Relaxed structures from a DFT study of Ge on C's site at the coherent twin boundary on (111) in SiC (F-43m)

They can include metastable forms and reference structures, such as a clean host or a free molecule. Learned potentials proposed many of the starting structures, and made any amorphous part.

A guest at one site (C167GeSi168), relaxed in r2SCAN:
336
Lattice="9.2414 -5.3355 0 0 10.671 0 0 0 35.2273" pbc="T T T"
C 4.627 -2.672 1.879
C 7.665 -2.6 1.88
Ge -0.001 -0.001 1.874
C 3.157 -0.004 1.88
C 6.16 -0.001 1.875
C 7.659 2.602 1.88
C 1.575 2.735 1.88
C 4.613 2.663 1.879
C -0.001 5.343 1.879
C 3.08 5.335 1.875
C 6.083 5.332 1.88
C 1.581 7.938 1.88
Si 6.161 -3.558 2.514
Si 4.661 -0.899 2.511
Si 7.688 -0.85 2.511
Si 6.132 1.747 2.511
Si 3.079 1.778 2.514
Si 4.579 4.437 2.511
Si 1.552 4.486 2.511
Si -0.001 7.114 2.514
Si 3.108 7.082 2.511
Si 1.762 -1.018 2.605
Si -0.001 2.035 2.605
Si 7.478 4.317 2.605
C 6.164 -3.559 4.403
C 4.629 -0.897 4.408
C 7.702 -0.878 4.408
C 3.076 1.776 4.403
C 6.149 1.774 4.408
C 4.611 4.439 4.408
C 1.538 4.458 4.408
C -0.001 7.118 4.403
C 3.091 7.109 4.408
C 1.582 -0.914 4.471
C -0.001 1.827 4.471
C 7.658 4.422 4.471
Si 7.697 -4.444 5.042
Si 6.169 -1.779 5.036
Si 1.544 0.891 5.042
Si 4.616 0.882 5.036
Si 7.697 0.896 5.036
Si 3.071 3.557 5.036
Si 1.544 6.232 5.036
Si 4.624 6.217 5.036
Si -0.001 8.888 5.042
Si 3.108 -1.795 5.075
Si 6.132 3.54 5.075
Si -0.001 3.59 5.075
C 7.7 -4.446 6.929
C 3.096 -1.788 6.949
C 6.165 -1.78 6.925
C 1.54 0.89 6.929
C 4.617 0.886 6.925
C 7.7 0.894 6.925
C 6.144 3.548 6.949
C 0 3.576 6.949
C 3.076 3.556 6.925
C 1.541 6.229 6.925
C 4.624 6.222 6.925
C 0 8.892 6.929
Si 4.631 -2.674 7.568
Si 7.703 -2.665 7.562
Si 0 0 7.558
Si 3.081 -0.003 7.562
Si 6.16 0 7.556
Si 1.538 2.67 7.562
Si 4.61 2.662 7.568
Si 7.698 2.668 7.562
Si 0 5.348 7.568
Si 3.08 5.336 7.556
Si 6.159 5.333 7.562
Si 1.543 8.004 7.562
C 0 0.001 9.45
C 6.161 0.001 9.449
C 3.08 5.336 9.449
C 4.626 -2.67 9.456
C 7.702 -2.667 9.452
C 3.08 0 9.452
C 1.539 2.669 9.452
C 4.615 2.665 9.456
C 7.7 2.669 9.452
C 0 5.342 9.456
C 6.161 5.335 9.452
C 1.541 8.004 9.452
Si 7.701 -4.446 10.075
Si 3.082 -1.779 10.075
Si 6.163 -1.778 10.077
Si 1.54 0.89 10.075
Si 4.62 0.888 10.077
Si 7.7 0.892 10.077
Si 0 3.56 10.075
Si 3.078 3.558 10.077
Si 6.159 3.557 10.075
Si 1.541 6.227 10.077
Si 4.621 6.224 10.077
Si 0 8.894 10.075
C 7.701 -4.445 11.96
C 3.081 -1.778 11.96
C 6.162 -1.777 11.961
C 1.54 0.89 11.96
C 4.621 0.889 11.961
C 7.7 0.891 11.961
C 0 3.559 11.96
C 3.08 3.559 11.961
C 6.16 3.558 11.96
C 1.541 6.226 11.961
C 4.621 6.225 11.961
C 0 8.894 11.96
Si 6.161 -3.556 12.586
Si 1.541 -0.888 12.586
Si 4.621 -0.889 12.587
Si 7.701 -0.888 12.587
Si 0 1.78 12.586
Si 3.08 1.78 12.586
Si 6.16 1.78 12.587
Si 1.54 4.448 12.587
Si 4.62 4.447 12.587
Si 7.701 4.447 12.586
Si 0 7.115 12.586
Si 3.081 7.115 12.587
C 6.161 -3.556 14.471
C 1.541 -0.888 14.471
C 4.621 -0.888 14.472
C 7.702 -0.888 14.472
C 0 1.78 14.471
C 3.081 1.78 14.471
C 6.161 1.78 14.472
C 1.54 4.448 14.472
C 4.621 4.447 14.472
C 7.701 4.448 14.471
C 0 7.116 14.471
C 3.081 7.115 14.472
Si 4.621 -2.666 15.097
Si 7.701 -2.666 15.097
Si 0 0.001 15.097
Si 3.081 0.001 15.097
Si 6.161 0.001 15.097
Si 1.54 2.669 15.097
Si 4.621 2.669 15.097
Si 7.701 2.669 15.097
Si 0 5.337 15.097
Si 3.081 5.337 15.097
Si 6.161 5.337 15.097
Si 1.54 8.005 15.097
C 4.621 -2.666 16.982
C 7.702 -2.666 16.982
C 0 0.002 16.982
C 3.081 0.002 16.982
C 6.161 0.002 16.982
C 1.54 2.669 16.982
C 4.621 2.669 16.982
C 7.701 2.669 16.982
C 0 5.337 16.982
C 3.081 5.337 16.982
C 6.161 5.337 16.982
C 1.541 8.005 16.982
Si 7.701 -4.445 17.607
Si 3.081 -1.777 17.608
Si 6.161 -1.777 17.608
Si 1.54 0.891 17.607
Si 4.621 0.891 17.608
Si 7.701 0.891 17.608
Si 0 3.559 17.608
Si 3.081 3.559 17.608
Si 6.161 3.559 17.608
Si 1.541 6.226 17.608
Si 4.621 6.226 17.608
Si 0 8.894 17.607
C 7.702 -4.445 19.492
C 3.081 -1.777 19.492
C 6.161 -1.777 19.492
C 1.541 0.891 19.492
C 4.621 0.891 19.492
C 7.701 0.891 19.492
C 0 3.559 19.492
C 3.081 3.559 19.492
C 6.161 3.559 19.492
C 1.541 6.226 19.492
C 4.621 6.226 19.492
C 0 8.894 19.492
Si 6.161 -3.556 20.118
Si 1.541 -0.888 20.118
Si 4.621 -0.888 20.118
Si 7.701 -0.888 20.118
Si 0 1.78 20.118
Si 3.081 1.78 20.118
Si 6.161 1.78 20.118
Si 1.541 4.448 20.118
Si 4.621 4.448 20.118
Si 7.701 4.448 20.118
Si 0 7.116 20.118
Si 3.081 7.115 20.118
C 6.161 -3.556 22.003
C 1.541 -0.888 22.003
C 4.621 -0.888 22.003
C 7.701 -0.888 22.003
C 0 1.78 22.003
C 3.081 1.78 22.003
C 6.161 1.78 22.003
C 1.541 4.448 22.003
C 4.621 4.448 22.003
C 7.701 4.448 22.003
C 0 7.115 22.003
C 3.081 7.115 22.003
Si 4.621 -2.667 22.628
Si 7.701 -2.667 22.628
Si 0 0.001 22.628
Si 3.081 0.001 22.628
Si 6.161 0.001 22.628
Si 1.541 2.669 22.628
Si 4.621 2.669 22.628
Si 7.702 2.669 22.628
Si 0 5.337 22.628
Si 3.081 5.337 22.628
Si 6.161 5.337 22.628
Si 1.54 8.004 22.628
C 4.621 -2.667 24.513
C 7.701 -2.667 24.512
C 0 0.001 24.513
C 3.081 0.001 24.512
C 6.161 0.001 24.512
C 1.541 2.669 24.512
C 4.621 2.669 24.513
C 7.702 2.668 24.512
C 0 5.336 24.513
C 3.081 5.336 24.512
C 6.161 5.337 24.512
C 1.54 8.004 24.512
Si 7.701 -4.445 25.143
Si 3.08 -1.777 25.142
Si 6.161 -1.777 25.143
Si 1.541 0.89 25.143
Si 4.621 0.89 25.143
Si 7.701 0.89 25.143
Si 0 3.557 25.142
Si 3.081 3.558 25.143
Si 6.162 3.558 25.142
Si 1.54 6.225 25.143
Si 4.62 6.226 25.143
Si 0 8.893 25.143
C 7.701 -4.446 27.033
C 3.079 -1.777 27.031
C 6.16 -1.778 27.034
C 1.54 0.89 27.033
C 4.622 0.89 27.034
C 7.701 0.888 27.034
C 0 3.555 27.031
C 3.081 3.558 27.034
C 6.162 3.558 27.031
C 1.54 6.224 27.034
C 4.62 6.226 27.034
C 0 8.892 27.033
Si 4.617 -2.666 27.656
Si 7.7 -2.667 27.656
Si 0 0 27.656
Si 3.081 0 27.656
Si 6.161 0 27.66
Si 1.541 2.668 27.656
Si 4.624 2.67 27.656
Si 7.701 2.667 27.656
Si 0 5.332 27.656
Si 3.08 5.336 27.66
Si 6.16 5.336 27.656
Si 1.54 8.003 27.656
C 4.614 -2.664 29.538
C 7.699 -2.668 29.54
C 0 0 29.541
C 3.082 0.001 29.54
C 6.161 0 29.547
C 1.542 2.668 29.54
C 4.627 2.671 29.538
C 7.702 2.665 29.54
C 0 5.328 29.538
C 3.08 5.335 29.547
C 6.159 5.337 29.54
C 1.539 8.001 29.54
Si 6.152 -3.552 30.159
Si 1.542 -0.891 30.164
Si 4.619 -0.888 30.173
Si 7.7 -0.892 30.173
Si 0 1.78 30.164
Si 3.089 1.783 30.159
Si 6.163 1.779 30.173
Si 1.54 4.444 30.173
Si 4.622 4.447 30.173
Si 7.699 4.445 30.164
Si 0 7.104 30.159
Si 3.078 7.114 30.173
C 6.142 -3.547 32.036
C 1.541 -0.891 32.048
C -0.001 1.78 32.048
C 3.098 1.788 32.036
C 7.699 4.445 32.048
C -0.001 7.093 32.036
C 4.617 -0.887 32.062
C 7.699 -0.894 32.062
C 6.164 1.779 32.062
C 1.541 4.442 32.062
C 4.623 4.449 32.062
C 3.076 7.114 32.062
Si 7.675 -4.432 32.646
Si 1.565 0.903 32.646
Si -0.001 8.863 32.646
Si 3.078 -1.778 32.69
Si 6.156 -1.778 32.688
Si 4.624 0.892 32.688
Si 7.702 0.884 32.688
Si -0.001 3.554 32.69
Si 3.085 3.558 32.688
Si 6.162 3.558 32.69
Si 1.539 6.219 32.688
Si 4.616 6.228 32.688
C 7.66 -4.423 34.512
C 1.58 0.912 34.512
C -0.001 8.845 34.512
C 3.08 -1.779 34.582
C 6.156 -1.777 34.579
C 4.624 0.891 34.579
C 7.701 0.884 34.579
C -0.001 3.556 34.582
C 3.084 3.558 34.579
C 6.16 3.556 34.582
C 1.539 6.22 34.579
C 4.616 6.227 34.579
Si -0.001 10.67 34.933
Si 4.621 -2.669 35.215
Si 7.698 -2.661 35.208
Si 3.087 -0.002 35.208
Si 6.16 -0.001 35.211
Si 1.542 2.674 35.208
Si 4.619 2.667 35.215
Si 7.695 2.662 35.208
Si -0.001 5.336 35.215
Si 3.08 5.335 35.211
Si 6.153 5.333 35.208
Si 1.545 7.997 35.208

A guest at one site (C167GeSi168), relaxed in r2SCAN:
336
Lattice="9.2414 -5.3355 0 0 10.671 0 0 0 35.2273" pbc="T T T"
C 4.621 -2.668 1.874
C 7.702 -2.668 1.874
C 0 0 1.874
C 3.081 0 1.874
C 6.161 0 1.874
C 1.541 2.668 1.874
C 4.621 2.668 1.874
C 7.702 2.668 1.874
C 0 5.335 1.874
C 3.081 5.335 1.874
C 6.161 5.335 1.874
C 1.541 8.003 1.874
Si 6.161 -3.557 2.5
Si 1.541 -0.889 2.5
Si 4.621 -0.889 2.499
Si 7.702 -0.889 2.499
Si 0 1.778 2.5
Si 3.081 1.778 2.5
Si 6.161 1.778 2.499
Si 1.541 4.446 2.499
Si 4.621 4.446 2.499
Si 7.702 4.446 2.5
Si 0 7.114 2.5
Si 3.081 7.114 2.499
C 6.161 -3.557 4.385
C 1.541 -0.889 4.385
C 4.621 -0.889 4.384
C 7.702 -0.889 4.384
C 0.001 1.779 4.385
C 3.081 1.778 4.385
C 6.161 1.778 4.384
C 1.541 4.446 4.384
C 4.621 4.446 4.384
C 7.702 4.446 4.385
C 0.001 7.114 4.385
C 3.081 7.114 4.384
Si 7.702 -4.446 5.01
Si 3.081 -1.779 5.01
Si 6.162 -1.778 5.009
Si 1.541 0.889 5.01
Si 4.622 0.889 5.009
Si 7.701 0.889 5.009
Si 0.001 3.557 5.01
Si 3.081 3.557 5.009
Si 6.161 3.557 5.01
Si 1.541 6.225 5.009
Si 4.621 6.224 5.009
Si 0.001 8.892 5.01
C 7.702 -4.446 6.894
C 3.082 -1.779 6.894
C 6.162 -1.778 6.893
C 1.541 0.889 6.894
C 4.622 0.888 6.893
C 7.701 0.889 6.893
C 0.001 3.558 6.894
C 3.08 3.558 6.893
C 6.16 3.556 6.894
C 1.542 6.225 6.893
C 4.621 6.224 6.893
C 0.001 8.892 6.894
Si 4.624 -2.669 7.523
Si 7.702 -2.667 7.524
Si 0.001 0 7.524
Si 3.082 0 7.524
Si 6.162 0 7.527
Si 1.541 2.669 7.524
Si 4.618 2.666 7.523
Si 7.701 2.667 7.524
Si 0.001 5.339 7.523
Si 3.081 5.335 7.527
Si 6.161 5.335 7.524
Si 1.542 8.003 7.524
C 4.628 -2.672 9.412
C 7.703 -2.666 9.414
C 0.001 0 9.414
C 3.083 -0.002 9.414
C 6.162 0 9.42
C 1.54 2.67 9.414
C 4.615 2.664 9.412
C 7.7 2.667 9.414
C 0.001 5.343 9.412
C 3.081 5.335 9.42
C 6.16 5.334 9.414
C 1.543 8.003 9.414
Si 7.7 -4.445 10.035
Si 3.09 -1.784 10.03
Si 6.164 -1.779 10.044
Si 1.543 0.89 10.035
Si 4.62 0.888 10.044
Si 7.701 0.891 10.044
Si 0.001 3.567 10.03
Si 3.079 3.556 10.044
Si 6.153 3.552 10.03
Si 1.541 6.227 10.044
Si 4.623 6.223 10.044
Si 0.001 8.89 10.035
C 7.7 -4.445 11.919
C 3.099 -1.789 11.907
C 6.166 -1.779 11.932
C 1.543 0.89 11.919
C 4.619 0.886 11.932
C 7.701 0.893 11.932
C 6.144 3.547 11.907
C 0.001 3.578 11.907
C 3.077 3.556 11.932
C 1.543 6.229 11.932
C 4.624 6.222 11.932
C 0.001 8.89 11.919
Si 1.566 -0.904 12.517
Si 0.001 1.808 12.517
Si 7.677 4.432 12.517
Si 6.164 -3.558 12.561
Si 4.625 -0.893 12.559
Si 7.703 -0.884 12.559
Si 3.08 1.777 12.561
Si 6.157 1.777 12.559
Si 4.618 4.443 12.559
Si 1.54 4.451 12.559
Si 0.001 7.116 12.561
Si 3.086 7.113 12.559
C 1.582 -0.913 14.383
C 4.625 -0.892 14.45
C 7.703 -0.885 14.45
C 0.001 1.825 14.383
C 6.158 1.777 14.45
C 4.618 4.444 14.45
C 7.662 4.423 14.383
C 1.541 4.451 14.45
C 3.086 7.112 14.45
C 6.162 -3.557 14.453
C 3.081 1.779 14.453
C 0.001 7.114 14.453
Si 0.001 0 14.805
Si 4.621 -2.667 15.086
Si 7.697 -2.662 15.079
Si 3.089 0.002 15.079
Si 6.162 0 15.082
Si 1.546 2.673 15.079
Si 4.623 2.668 15.086
Si 7.7 2.661 15.079
Si 0.001 5.334 15.086
Si 3.081 5.336 15.082
Si 6.155 5.337 15.079
Si 1.543 7.996 15.079
C 4.614 -2.664 16.978
C 7.661 -2.603 16.978
Ge 0.001 0 16.973
C 3.158 0.003 16.978
C 6.162 0 16.974
C 7.666 2.6 16.978
C 1.582 2.733 16.978
C 4.629 2.672 16.978
C 0.001 5.327 16.978
C 3.081 5.336 16.974
C 6.085 5.339 16.978
C 1.577 7.935 16.978
Si 3.081 -1.778 17.612
Si 6.134 -1.747 17.609
Si 7.689 0.849 17.609
Si 4.663 0.898 17.609
Si 0.001 3.557 17.612
Si 3.11 3.588 17.609
Si 6.162 3.557 17.612
Si 1.554 6.185 17.609
Si 4.58 6.234 17.609
Si 7.479 -4.318 17.704
Si 1.764 1.018 17.704
Si 0.001 8.635 17.704
C 3.078 -1.776 19.502
C 6.151 -1.774 19.506
C 4.631 0.897 19.506
C 7.704 0.878 19.506
C 0.001 3.553 19.502
C 3.092 3.562 19.506
C 6.165 3.559 19.502
C 1.539 6.213 19.506
C 4.612 6.232 19.506
C 7.659 -4.422 19.57
C 1.584 0.914 19.57
C 0.001 8.843 19.57
Si 1.545 -0.891 20.141
Si 4.617 -0.882 20.135
Si 7.698 -0.897 20.135
Si 0.001 1.783 20.141
Si 6.17 1.779 20.135
Si 1.545 4.439 20.135
Si 7.698 4.444 20.141
Si 4.626 4.453 20.135
Si 3.073 7.115 20.135
Si 6.133 -3.54 20.174
Si 3.11 1.795 20.174
Si 0.001 7.081 20.174
C 6.146 -3.548 22.049
C 1.542 -0.889 22.029
C 4.618 -0.886 22.024
C 7.701 -0.894 22.024
C 0.001 1.779 22.029
C 3.097 1.788 22.049
C 6.166 1.78 22.024
C 1.542 4.442 22.024
C 4.625 4.45 22.024
C 7.701 4.446 22.029
C 0.001 7.095 22.049
C 3.077 7.116 22.024
Si 6.162 0 22.65
Si 3.081 5.336 22.65
Si 4.611 -2.662 22.662
Si 7.699 -2.668 22.657
Si 0.001 0 22.653
Si 3.082 0.003 22.657
Si 1.544 2.667 22.657
Si 4.632 2.674 22.662
Si 7.704 2.666 22.657
Si 0.001 5.323 22.662
Si 6.161 5.339 22.657
Si 1.539 8.001 22.657
C 4.616 -2.664 24.544
C 7.701 -2.668 24.541
C 0.001 0 24.539
C 3.081 0 24.541
C 6.162 0 24.536
C 1.541 2.668 24.541
C 4.627 2.671 24.544
C 7.702 2.667 24.541
C 0.001 5.329 24.544
C 3.081 5.336 24.536
C 6.161 5.336 24.541
C 1.541 8.003 24.541
Si 7.702 -4.446 25.171
Si 3.078 -1.777 25.175
Si 6.16 -1.778 25.17
Si 1.541 0.889 25.171
Si 4.622 0.89 25.17
Si 7.702 0.888 25.17
Si 0.001 3.554 25.175
Si 3.082 3.558 25.17
Si 6.164 3.559 25.175
Si 1.541 6.223 25.17
Si 4.62 6.226 25.17
Si 0.001 8.893 25.171
C 7.702 -4.446 27.061
C 3.08 -1.778 27.063
C 6.161 -1.778 27.061
C 1.541 0.889 27.061
C 4.622 0.889 27.061
C 7.702 0.889 27.061
C 0 3.556 27.063
C 3.081 3.557 27.061
C 6.163 3.558 27.063
C 1.541 6.224 27.061
C 4.621 6.225 27.061
C 0 8.893 27.061
Si 4.621 -2.667 27.685
Si 7.701 -2.668 27.686
Si 0.001 0 27.685
Si 3.081 0.001 27.686
Si 6.161 0 27.685
Si 1.541 2.667 27.686
Si 4.622 2.668 27.685
Si 7.702 2.668 27.686
Si 0.001 5.335 27.685
Si 3.081 5.336 27.685
Si 6.162 5.336 27.686
Si 1.54 8.003 27.686
C 4.621 -2.668 29.569
C 7.701 -2.668 29.57
C 0 0 29.569
C 3.081 0 29.57
C 6.161 0 29.569
C 1.541 2.668 29.57
C 4.621 2.668 29.569
C 7.702 2.667 29.57
C 0 5.335 29.569
C 3.081 5.335 29.569
C 6.161 5.336 29.57
C 1.54 8.003 29.57
Si 6.161 -3.557 30.196
Si 1.541 -0.889 30.195
Si 4.621 -0.889 30.195
Si 7.702 -0.889 30.195
Si 0 1.778 30.195
Si 3.081 1.779 30.196
Si 6.161 1.778 30.195
Si 1.541 4.446 30.195
Si 4.621 4.446 30.195
Si 7.702 4.446 30.195
Si 0 7.114 30.196
Si 3.081 7.114 30.195
C 6.161 -3.557 32.08
C 1.541 -0.889 32.08
C 4.621 -0.889 32.08
C 7.702 -0.889 32.08
C 0 1.778 32.08
C 3.081 1.778 32.08
C 6.161 1.778 32.08
C 1.541 4.446 32.08
C 4.621 4.446 32.08
C 7.702 4.446 32.08
C 0 7.114 32.08
C 3.081 7.114 32.08
Si 7.702 -4.446 32.706
Si 3.081 -1.779 32.706
Si 6.161 -1.779 32.706
Si 1.541 0.889 32.706
Si 4.621 0.889 32.706
Si 7.702 0.889 32.706
Si 0 3.557 32.706
Si 3.081 3.557 32.706
Si 6.161 3.557 32.706
Si 1.541 6.225 32.706
Si 4.621 6.225 32.706
Si 0 8.892 32.706
C 7.702 -4.446 34.591
C 3.081 -1.779 34.591
C 6.161 -1.779 34.591
C 1.541 0.889 34.591
C 4.621 0.889 34.591
C 7.702 0.889 34.591
C 0 3.557 34.591
C 3.081 3.557 34.591
C 6.161 3.557 34.591
C 1.541 6.225 34.591
C 4.621 6.225 34.591
C 0 8.892 34.591
Si 4.621 -2.668 35.216
Si 7.702 -2.668 35.216
Si 0 0 35.217
Si 3.081 0 35.216
Si 6.161 0 35.216
Si 1.541 2.668 35.216
Si 4.621 2.668 35.216
Si 7.702 2.668 35.216
Si 0 5.335 35.216
Si 3.081 5.335 35.216
Si 6.161 5.335 35.216
Si 1.541 8.003 35.216
